Relaxed structures from a DFT study of F2 adsorbed on β-Si3N4(0001) with 6.0 OH and 6.0 NH per nm²

They can include metastable forms and reference structures, such as a clean host or a free molecule. Learned potentials proposed many of the starting structures, and made any amorphous part.

A slab (F2H36N60O9Si45), relaxed in r2SCAN+rVV10 with the first 60 atoms held:
152
Lattice="13.1581 0 0 -6.5791 11.3953 0 0 0 25" pbc="T T F"
H 10.907 0.976 5
H 6.859 1.361 5
H 1.971 1.461 5
H 4.328 4.775 5
H 0.28 5.159 5
H 8.55 5.26 5
H -2.251 8.573 5
H 6.859 8.957 5
H 1.971 9.058 5
H 4.546 1.866 5.36
H -0.657 2.727 5.36
H 9.268 3.005 5.359
H -2.033 5.664 5.36
H 5.922 6.525 5.36
H 2.689 6.803 5.359
H 4.546 9.463 5.36
H -0.657 10.323 5.36
H -3.89 10.602 5.359
N 8.772 0 6.197
Si 10.487 0.212 6.197
Si 7.731 1.379 6.197
Si 1.52 2.207 6.197
N -0.203 2.392 6.197
N 4.609 2.426 6.197
N 8.752 2.779 6.197
N 2.193 3.798 6.197
Si 3.908 4.011 6.197
Si 1.152 5.177 6.197
Si 8.099 6.006 6.197
N -1.97 6.225 6.197
N 6.376 6.191 6.197
N 2.173 6.577 6.197
N -4.386 7.597 6.197
Si -2.672 7.809 6.197
Si 7.731 8.975 6.197
Si 1.52 9.804 6.197
N -0.203 9.989 6.197
N 4.609 10.023 6.197
N -4.406 10.375 6.197
N 4.386 0 7.649
N 10.985 1.02 7.649
N 1.97 1.372 7.649
N 6.782 1.406 7.649
Si 5.059 1.591 7.649
Si -1.152 2.42 7.649
Si 9.251 3.586 7.649
N -2.193 3.799 7.649
N 4.406 4.818 7.649
N 0.203 5.205 7.649
N 8.549 5.171 7.649
Si -1.52 5.389 7.649
Si 5.427 6.218 7.649
Si 2.672 7.384 7.649
N 4.386 7.597 7.649
N -2.173 8.617 7.649
N 1.97 8.969 7.649
N 6.782 9.003 7.649
Si 5.059 9.188 7.649
Si -1.152 10.017 7.649
Si -3.908 11.183 7.649
N 8.772 0 9.12
Si 10.492 0.198 9.097
Si 7.739 1.391 9.098
Si 1.505 2.209 9.098
N -0.221 2.398 9.1
N 4.613 2.408 9.1
N 8.766 2.791 9.1
N 2.193 3.799 9.119
Si 3.913 3.997 9.098
Si 1.161 5.189 9.098
Si 8.084 6.008 9.098
N -1.966 6.207 9.1
N 6.358 6.195 9.1
N 2.186 6.59 9.1
N -4.386 7.597 9.118
Si -2.666 7.796 9.098
Si 7.74 8.987 9.098
Si 1.504 9.806 9.099
N -0.221 9.995 9.1
N 4.614 10.006 9.099
N -4.393 10.388 9.101
N 10.993 0.998 10.547
N 1.941 1.376 10.55
N 6.799 1.428 10.55
N 4.415 4.793 10.549
N 0.219 5.226 10.549
N 8.521 5.175 10.549
N -2.164 8.593 10.549
N 6.799 9.022 10.549
Si 5.078 1.587 10.565
Si -1.165 2.407 10.563
Si 9.243 3.605 10.564
Si -1.501 5.388 10.564
Si 5.414 6.203 10.564
Si 2.665 7.404 10.565
N 1.943 8.973 10.55
Si 5.079 9.183 10.562
Si -1.164 10.002 10.565
Si -3.916 11.201 10.565
N 4.385 0 10.665
N -2.193 3.8 10.664
N 4.386 7.596 10.662
Si 10.467 0.218 12.007
Si 7.729 1.359 12.017
Si 1.536 2.217 12.017
N -0.17 2.416 11.973
N 4.567 2.446 11.97
N 8.756 2.734 11.969
Si 3.888 4.021 12.016
Si 1.151 5.158 12.016
Si 8.116 6.016 12.016
N -2.011 6.245 11.97
N 6.412 6.214 11.97
N 2.176 6.532 11.97
Si -2.691 7.821 12.015
Si 7.727 8.956 12.018
Si 1.539 9.813 12.019
N -0.165 10.015 11.969
N 4.569 10.046 11.957
N -4.407 10.332 11.972
N 8.772 0.002 12.145
N 2.191 3.798 12.14
N -4.387 7.598 12.138
H 4.106 1.825 12.636
H 9.52 2.652 12.639
H -0.47 3.136 12.631
H -2.473 5.625 12.635
H 2.941 6.447 12.638
H 6.103 6.921 12.638
H -3.639 10.242 12.637
H -0.473 10.722 12.637
H 4.147 9.43 12.651
H 11.856 1.401 13.229
H 1.867 0.443 13.26
O 10.936 1.093 13.314
O 6.751 1.318 13.322
O 2.062 1.391 13.322
H 6.027 1.961 13.259
H 8.442 4.245 13.264
O 4.339 4.889 13.322
O 0.17 5.113 13.319
H 5.258 5.193 13.262
O 8.644 5.192 13.321
H -0.553 5.757 13.257
H 1.863 8.044 13.274
O -2.24 8.691 13.32
O 6.763 8.898 13.332
H -1.32 8.993 13.261
O 2.062 8.991 13.327
H 6.066 9.569 13.345
F 4.505 10.646 14.874
F 4.562 9.481 15.688

A slab (F2H36N60O9Si45), relaxed in r2SCAN+rVV10 with the first 60 atoms held:
152
Lattice="13.1581 0 0 -6.5791 11.3953 0 0 0 25" pbc="T T F"
H 10.907 0.976 5
H 6.859 1.361 5
H 1.971 1.461 5
H 4.328 4.775 5
H 0.28 5.159 5
H 8.55 5.26 5
H -2.251 8.573 5
H 6.859 8.957 5
H 1.971 9.058 5
H 4.546 1.866 5.36
H -0.657 2.727 5.36
H 9.268 3.005 5.359
H -2.033 5.664 5.36
H 5.922 6.525 5.36
H 2.689 6.803 5.359
H 4.546 9.463 5.36
H -0.657 10.323 5.36
H -3.89 10.602 5.359
N 8.772 0 6.197
Si 10.487 0.212 6.197
Si 7.731 1.379 6.197
Si 1.52 2.207 6.197
N -0.203 2.392 6.197
N 4.609 2.426 6.197
N 8.752 2.779 6.197
N 2.193 3.798 6.197
Si 3.908 4.011 6.197
Si 1.152 5.177 6.197
Si 8.099 6.006 6.197
N -1.97 6.225 6.197
N 6.376 6.191 6.197
N 2.173 6.577 6.197
N -4.386 7.597 6.197
Si -2.672 7.809 6.197
Si 7.731 8.975 6.197
Si 1.52 9.804 6.197
N -0.203 9.989 6.197
N 4.609 10.023 6.197
N -4.406 10.375 6.197
N 4.386 0 7.649
N 10.985 1.02 7.649
N 1.97 1.372 7.649
N 6.782 1.406 7.649
Si 5.059 1.591 7.649
Si -1.152 2.42 7.649
Si 9.251 3.586 7.649
N -2.193 3.799 7.649
N 4.406 4.818 7.649
N 0.203 5.205 7.649
N 8.549 5.171 7.649
Si -1.52 5.389 7.649
Si 5.427 6.218 7.649
Si 2.672 7.384 7.649
N 4.386 7.597 7.649
N -2.173 8.617 7.649
N 1.97 8.969 7.649
N 6.782 9.003 7.649
Si 5.059 9.188 7.649
Si -1.152 10.017 7.649
Si -3.908 11.183 7.649
N 8.772 0 9.12
Si 10.493 0.199 9.099
Si 7.74 1.39 9.097
Si 1.504 2.209 9.098
N -0.221 2.397 9.1
N 4.613 2.408 9.1
N 8.765 2.791 9.098
N 2.193 3.798 9.119
Si 3.913 3.997 9.098
Si 1.161 5.189 9.098
Si 8.084 6.009 9.098
N -1.965 6.207 9.1
N 6.358 6.195 9.1
N 2.187 6.589 9.1
N -4.386 7.598 9.118
Si -2.666 7.795 9.098
Si 7.74 8.987 9.098
Si 1.505 9.806 9.098
N -0.221 9.994 9.1
N 4.613 10.005 9.1
N -4.393 10.388 9.1
N 1.944 1.376 10.549
N 6.797 1.425 10.547
N 4.417 4.792 10.55
N 0.221 5.226 10.549
N 8.524 5.176 10.549
N -2.163 8.591 10.549
N 1.943 8.972 10.549
N 6.798 9.024 10.549
N 10.995 0.994 10.55
Si 5.077 1.586 10.563
Si -1.165 2.405 10.565
Si 9.245 3.606 10.562
Si -1.5 5.386 10.564
Si 5.416 6.202 10.565
Si 2.665 7.402 10.565
Si 5.078 9.185 10.565
Si -1.165 10.001 10.564
Si -3.916 11.2 10.564
N 4.385 -0.001 10.664
N -2.192 3.799 10.662
N 4.387 7.596 10.665
Si 10.47 0.225 12.019
Si 7.735 1.359 12.008
Si 1.537 2.217 12.016
N -0.166 2.418 11.969
N 4.571 2.443 11.972
N 8.754 2.732 11.957
Si 3.891 4.021 12.017
Si 1.152 5.156 12.016
Si 8.118 6.013 12.018
N -2.009 6.244 11.97
N 6.414 6.212 11.971
N 2.178 6.531 11.97
Si -2.689 7.819 12.015
Si 7.73 8.954 12.015
Si 1.538 9.813 12.017
N -0.166 10.014 11.969
N 4.567 10.043 11.969
N -4.404 10.33 11.97
N 8.771 0 12.145
N 2.194 3.797 12.141
N -4.386 7.596 12.137
H 4.098 1.823 12.631
H 9.499 2.674 12.649
H -0.475 3.123 12.638
H -2.468 5.623 12.637
H 2.945 6.442 12.636
H 6.108 6.922 12.637
H 4.108 9.423 12.636
H -3.636 10.24 12.635
H -0.478 10.716 12.639
H 6.019 1.972 13.232
H 1.869 0.442 13.259
O 10.921 1.089 13.326
O 6.744 1.329 13.315
O 2.066 1.39 13.32
H 11.84 1.392 13.272
H 8.42 4.267 13.341
O 4.343 4.889 13.322
O 0.174 5.112 13.321
H 5.262 5.195 13.259
O 8.65 5.206 13.332
H -0.549 5.756 13.261
H 1.868 8.038 13.258
O -2.239 8.688 13.321
O 6.751 8.909 13.32
H -1.318 8.986 13.265
O 2.062 8.986 13.322
H 6.029 9.554 13.26
F 8.276 2.37 14.877
F 9.259 3.006 15.684

A slab (F2H36N60O9Si45), relaxed in r2SCAN+rVV10 with the first 60 atoms held:
152
Lattice="13.1581 0 0 -6.5791 11.3953 0 0 0 25" pbc="T T F"
H 10.907 0.976 5
H 6.859 1.361 5
H 1.971 1.461 5
H 4.328 4.775 5
H 0.28 5.159 5
H 8.55 5.26 5
H -2.251 8.573 5
H 6.859 8.957 5
H 1.971 9.058 5
H 4.546 1.866 5.36
H -0.657 2.727 5.36
H 9.268 3.005 5.359
H -2.033 5.664 5.36
H 5.922 6.525 5.36
H 2.689 6.803 5.359
H 4.546 9.463 5.36
H -0.657 10.323 5.36
H -3.89 10.602 5.359
N 8.772 0 6.197
Si 10.487 0.212 6.197
Si 7.731 1.379 6.197
Si 1.52 2.207 6.197
N -0.203 2.392 6.197
N 4.609 2.426 6.197
N 8.752 2.779 6.197
N 2.193 3.798 6.197
Si 3.908 4.011 6.197
Si 1.152 5.177 6.197
Si 8.099 6.006 6.197
N -1.97 6.225 6.197
N 6.376 6.191 6.197
N 2.173 6.577 6.197
N -4.386 7.597 6.197
Si -2.672 7.809 6.197
Si 7.731 8.975 6.197
Si 1.52 9.804 6.197
N -0.203 9.989 6.197
N 4.609 10.023 6.197
N -4.406 10.375 6.197
N 4.386 0 7.649
N 10.985 1.02 7.649
N 1.97 1.372 7.649
N 6.782 1.406 7.649
Si 5.059 1.591 7.649
Si -1.152 2.42 7.649
Si 9.251 3.586 7.649
N -2.193 3.799 7.649
N 4.406 4.818 7.649
N 0.203 5.205 7.649
N 8.549 5.171 7.649
Si -1.52 5.389 7.649
Si 5.427 6.218 7.649
Si 2.672 7.384 7.649
N 4.386 7.597 7.649
N -2.173 8.617 7.649
N 1.97 8.969 7.649
N 6.782 9.003 7.649
Si 5.059 9.188 7.649
Si -1.152 10.017 7.649
Si -3.908 11.183 7.649
N 8.772 0 9.119
Si 10.492 0.199 9.098
Si 7.74 1.391 9.098
Si 1.505 2.209 9.098
N -0.221 2.397 9.1
N 4.613 2.408 9.1
N 8.766 2.791 9.1
N 2.193 3.798 9.12
Si 3.913 3.997 9.098
Si 1.161 5.189 9.098
Si 8.084 6.008 9.098
N -1.966 6.207 9.1
N 6.358 6.196 9.1
N 2.187 6.589 9.1
N -4.386 7.597 9.119
Si -2.666 7.795 9.098
Si 7.74 8.988 9.098
Si 1.505 9.806 9.098
N -0.221 9.994 9.1
N 4.613 10.005 9.1
N -4.393 10.388 9.1
N 10.995 0.995 10.549
N 1.943 1.376 10.549
N 6.799 1.428 10.549
N 4.416 4.793 10.549
N 0.22 5.226 10.549
N 8.522 5.174 10.549
N -2.163 8.592 10.549
N 1.943 8.973 10.549
N 6.799 9.025 10.549
Si 5.078 1.588 10.564
Si -1.165 2.405 10.564
Si 9.244 3.605 10.564
Si -1.501 5.386 10.564
Si 5.414 6.204 10.564
Si 2.665 7.402 10.564
Si 5.078 9.184 10.564
Si -1.165 10.002 10.564
Si -3.915 11.201 10.564
N 4.386 0 10.663
N -2.193 3.798 10.664
N 4.386 7.597 10.664
Si 10.469 0.223 12.016
Si 7.73 1.359 12.016
Si 1.537 2.218 12.017
N -0.166 2.418 11.97
N 4.567 2.445 11.969
N 8.756 2.734 11.969
Si 3.891 4.022 12.017
Si 1.151 5.157 12.017
Si 8.116 6.016 12.016
N -2.011 6.244 11.969
N 6.413 6.217 11.969
N 2.175 6.532 11.967
Si -2.689 7.82 12.016
Si 7.73 8.956 12.016
Si 1.537 9.815 12.015
N -0.167 10.015 11.969
N 4.568 10.042 11.97
N -4.402 10.331 11.97
N 8.772 0 12.143
N 2.193 3.799 12.144
N -4.386 7.597 12.141
H 4.106 1.825 12.634
H 9.524 2.644 12.635
H -0.473 3.129 12.634
H -2.473 5.624 12.634
H 2.935 6.452 12.643
H 6.106 6.926 12.635
H 4.108 9.421 12.635
H -3.634 10.241 12.635
H -0.474 10.724 12.635
H 1.868 0.443 13.258
O 10.923 1.092 13.321
O 6.75 1.317 13.32
O 2.063 1.391 13.322
H 11.841 1.398 13.256
H 6.027 1.96 13.256
H 8.447 4.241 13.258
O 4.35 4.888 13.32
O 0.168 5.114 13.319
H 5.267 5.196 13.25
O 8.643 5.189 13.32
H -0.554 5.758 13.255
H 1.858 8.036 13.253
O -2.237 8.689 13.321
O 6.752 8.913 13.321
H -1.317 8.992 13.259
O 2.06 8.983 13.319
H 6.028 9.556 13.258
F 2.478 6.909 15.182
F 2.36 5.566 15.557

A slab (F2H36N60O9Si45), relaxed in r2SCAN+rVV10 with the first 60 atoms held:
152
Lattice="13.1581 0 0 -6.5791 11.3953 0 0 0 25" pbc="T T F"
H 10.907 0.976 5
H 6.859 1.361 5
H 1.971 1.461 5
H 4.328 4.775 5
H 0.28 5.159 5
H 8.55 5.26 5
H -2.251 8.573 5
H 6.859 8.957 5
H 1.971 9.058 5
H 4.546 1.866 5.36
H -0.657 2.727 5.36
H 9.268 3.005 5.359
H -2.033 5.664 5.36
H 5.922 6.525 5.36
H 2.689 6.803 5.359
H 4.546 9.463 5.36
H -0.657 10.323 5.36
H -3.89 10.602 5.359
N 8.772 0 6.197
Si 10.487 0.212 6.197
Si 7.731 1.379 6.197
Si 1.52 2.207 6.197
N -0.203 2.392 6.197
N 4.609 2.426 6.197
N 8.752 2.779 6.197
N 2.193 3.798 6.197
Si 3.908 4.011 6.197
Si 1.152 5.177 6.197
Si 8.099 6.006 6.197
N -1.97 6.225 6.197
N 6.376 6.191 6.197
N 2.173 6.577 6.197
N -4.386 7.597 6.197
Si -2.672 7.809 6.197
Si 7.731 8.975 6.197
Si 1.52 9.804 6.197
N -0.203 9.989 6.197
N 4.609 10.023 6.197
N -4.406 10.375 6.197
N 4.386 0 7.649
N 10.985 1.02 7.649
N 1.97 1.372 7.649
N 6.782 1.406 7.649
Si 5.059 1.591 7.649
Si -1.152 2.42 7.649
Si 9.251 3.586 7.649
N -2.193 3.799 7.649
N 4.406 4.818 7.649
N 0.203 5.205 7.649
N 8.549 5.171 7.649
Si -1.52 5.389 7.649
Si 5.427 6.218 7.649
Si 2.672 7.384 7.649
N 4.386 7.597 7.649
N -2.173 8.617 7.649
N 1.97 8.969 7.649
N 6.782 9.003 7.649
Si 5.059 9.188 7.649
Si -1.152 10.017 7.649
Si -3.908 11.183 7.649
N 8.773 0.002 9.104
Si 10.497 0.205 9.099
Si 7.737 1.395 9.105
Si 1.502 2.204 9.105
N -0.223 2.393 9.1
N 4.62 2.42 9.094
N 8.757 2.798 9.104
N 2.191 3.799 9.096
Si 3.913 3.999 9.101
Si 1.152 5.189 9.098
Si 8.089 6.004 9.097
N -1.96 6.213 9.101
N 6.364 6.186 9.098
N 2.178 6.588 9.095
N -4.384 7.597 9.101
Si -2.661 7.801 9.109
Si 7.74 8.987 9.099
Si 1.507 9.803 9.097
N -0.213 9.98 9.085
N 4.624 10.015 9.098
N -4.398 10.384 9.097
N 10.963 1.026 10.539
N 1.969 1.388 10.54
N 0.206 5.191 10.536
N 8.568 5.194 10.54
N 2.005 8.994 10.541
N 6.798 1.401 10.551
Si 5.076 1.581 10.557
Si -1.159 2.414 10.576
Si 9.242 3.598 10.581
N 4.371 4.822 10.553
Si -1.514 5.391 10.577
Si 5.415 6.203 10.562
Si 2.677 7.4 10.555
N 4.392 7.595 10.618
N -2.189 8.617 10.558
N 6.801 8.964 10.553
Si 5.081 9.178 10.56
Si -1.153 10.006 10.557
Si -3.909 11.205 10.564
N -2.188 11.393 10.594
N 10.961 3.8 10.672
N -0.143 2.401 11.947
N 4.55 2.464 11.906
N 6.427 6.161 11.927
N 2.14 6.534 11.913
N -0.122 10.026 11.89
N 4.609 10.08 11.919
N -4.444 10.357 11.942
Si 10.475 0.23 12.016
N 8.718 2.732 11.964
Si 3.861 4.028 12.029
Si 1.146 5.147 12.012
Si 8.126 6.027 12.014
N -2.017 6.276 11.951
Si 7.74 8.958 12.03
Si 1.556 9.826 12.004
N 8.786 0.012 12.121
Si 7.694 1.348 12.064
Si 1.573 2.176 12.077
N 2.172 3.798 12.087
N -4.38 7.604 12.114
Si -2.67 7.869 12.074
H 9.416 2.754 12.704
H -0.514 2.966 12.707
H -2.313 5.666 12.709
H 4.682 2.005 12.807
H 5.906 6.031 12.793
H 2.404 6.965 12.795
H 4.868 9.639 12.797
H -0.62 10.355 12.776
H -4.365 10.976 12.769
O 2.057 1.335 13.323
O 4.415 4.841 13.331
O 0.209 5.156 13.344
O 2.025 8.925 13.292
O 6.733 9.005 13.322
O 10.939 1.038 13.352
H 11.892 1.179 13.421
O 6.761 1.429 13.362
H 8.244 4.329 13.419
O 8.595 5.227 13.353
H -0.37 5.924 13.42
O -2.17 8.564 13.416
H 6.162 0.686 13.685
H -1.96 9.513 13.664
F -1.371 10.904 13.907
H 2.88 2.006 14.112
H 4.198 4.294 14.115
H 7.1 8.64 14.132
H 1.929 9.357 14.146
F 3.595 2.615 14.601

A slab (F2H36N60O9Si45), relaxed in r2SCAN+rVV10 with the first 60 atoms held:
152
Lattice="13.1581 0 0 -6.5791 11.3953 0 0 0 25" pbc="T T F"
H 10.907 0.976 5
H 6.859 1.361 5
H 1.971 1.461 5
H 4.328 4.775 5
H 0.28 5.159 5
H 8.55 5.26 5
H -2.251 8.573 5
H 6.859 8.957 5
H 1.971 9.058 5
H 4.546 1.866 5.36
H -0.657 2.727 5.36
H 9.268 3.005 5.359
H -2.033 5.664 5.36
H 5.922 6.525 5.36
H 2.689 6.803 5.359
H 4.546 9.463 5.36
H -0.657 10.323 5.36
H -3.89 10.602 5.359
N 8.772 0 6.197
Si 10.487 0.212 6.197
Si 7.731 1.379 6.197
Si 1.52 2.207 6.197
N -0.203 2.392 6.197
N 4.609 2.426 6.197
N 8.752 2.779 6.197
N 2.193 3.798 6.197
Si 3.908 4.011 6.197
Si 1.152 5.177 6.197
Si 8.099 6.006 6.197
N -1.97 6.225 6.197
N 6.376 6.191 6.197
N 2.173 6.577 6.197
N -4.386 7.597 6.197
Si -2.672 7.809 6.197
Si 7.731 8.975 6.197
Si 1.52 9.804 6.197
N -0.203 9.989 6.197
N 4.609 10.023 6.197
N -4.406 10.375 6.197
N 4.386 0 7.649
N 10.985 1.02 7.649
N 1.97 1.372 7.649
N 6.782 1.406 7.649
Si 5.059 1.591 7.649
Si -1.152 2.42 7.649
Si 9.251 3.586 7.649
N -2.193 3.799 7.649
N 4.406 4.818 7.649
N 0.203 5.205 7.649
N 8.549 5.171 7.649
Si -1.52 5.389 7.649
Si 5.427 6.218 7.649
Si 2.672 7.384 7.649
N 4.386 7.597 7.649
N -2.173 8.617 7.649
N 1.97 8.969 7.649
N 6.782 9.003 7.649
Si 5.059 9.188 7.649
Si -1.152 10.017 7.649
Si -3.908 11.183 7.649
Si 10.485 0.203 9.097
Si 7.736 1.39 9.1
Si 1.504 2.212 9.097
N -0.223 2.396 9.101
N 4.615 2.414 9.097
N 8.765 2.788 9.099
N 2.193 3.801 9.115
Si 3.913 4.001 9.101
Si 1.162 5.193 9.1
Si 8.082 6.005 9.099
N -1.962 6.205 9.101
N 6.355 6.196 9.104
N 2.188 6.597 9.109
N -4.382 7.59 9.107
Si -2.664 7.791 9.095
Si 7.748 8.978 9.094
Si 1.503 9.803 9.107
N -0.22 9.994 9.096
N 4.618 10.012 9.097
N -4.4 10.386 9.097
N 2.19 11.393 9.128
N 10.973 1.012 10.546
N 1.931 1.377 10.547
N 8.521 5.17 10.547
N -2.162 8.593 10.539
N 6.812 8.998 10.548
Si 5.104 9.171 10.532
Si -1.185 10.015 10.544
N 4.366 0.007 10.642
N 6.794 1.422 10.55
Si 5.071 1.588 10.559
Si -1.163 2.414 10.565
Si 9.24 3.602 10.564
N 4.41 4.8 10.553
N 0.223 5.222 10.55
Si -1.496 5.387 10.566
Si 5.417 6.203 10.576
Si 2.666 7.407 10.581
N 1.942 8.981 10.576
Si -3.931 11.202 10.561
N 10.962 3.801 10.667
N 4.389 7.609 10.673
N -0.201 10.066 11.939
N 4.67 10.174 11.892
Si 10.431 0.29 12.025
Si 7.712 1.349 12.026
Si 1.532 2.216 12.016
N -0.173 2.414 11.973
N 4.562 2.441 11.963
N 8.75 2.713 11.958
Si 3.89 4.02 12.023
Si 1.155 5.153 12.021
Si 8.12 6.017 12.013
N -1.993 6.248 11.971
N 6.417 6.208 11.974
N 2.168 6.538 11.983
Si -2.678 7.821 12.008
Si 7.738 8.943 12.025
Si 1.483 9.807 12.038
N -4.413 10.33 11.966
N 2.191 3.793 12.132
N -4.368 7.589 12.108
N 2.177 11.374 12.188
H 4.099 1.822 12.629
H -0.477 3.126 12.638
H -2.459 5.633 12.638
H -3.649 10.254 12.637
H -0.528 10.747 12.621
H 9.485 2.683 12.664
H 2.893 6.512 12.706
H 6.098 6.888 12.666
F 4.334 9.359 13.048
H 1.567 7.95 13.128
H 1.847 0.446 13.272
O 10.891 1.124 13.342
O 6.737 1.331 13.33
O 2.06 1.391 13.32
H 11.817 1.407 13.29
H 6.011 1.972 13.255
H 8.4 4.271 13.327
O 4.324 4.852 13.346
O 0.174 5.102 13.323
H 5.23 5.184 13.344
O 8.659 5.202 13.322
H -0.547 5.748 13.27
O -2.241 8.691 13.317
H -1.32 8.989 13.285
O 6.859 8.817 13.378
O 1.75 8.883 13.365
H 6.039 9.294 13.537
H 3.007 8.236 14.383
F 3.553 7.529 14.681
